Relaxed point defects in AuIn2 (Fm-3m)

Each is one defect in a periodic cell, named by the atoms that it adds and removes. Nearby atoms may have rearranged, and its site needn't be the most stable one. Unless it was free, the lattice is the bulk crystal's, which may come from another functional.

One interstitial H atom (Au4HIn8), relaxed in r2SCAN with the lattice free:
13
Lattice="0 0.0259 -6.6131 6.7106 0.0259 -6.6131 0 -6.5872 -6.5877" pbc="T T T"
In 4.955 -5.096 -14.706
Au 3.391 -3.273 -13.231
In 5.022 -1.642 -11.571
In 1.717 -4.935 -11.524
In 5.065 -4.935 -11.524
Au 3.391 0.017 -9.941
H 0.036 -4.447 -8.767
In 1.717 -1.69 -8.279
In 5.065 -1.69 -8.279
In 1.827 -5.122 -8.092
Au 0.036 -0.09 -6.536
In 1.76 -1.668 -4.958
Au 0.036 -3.229 -3.398
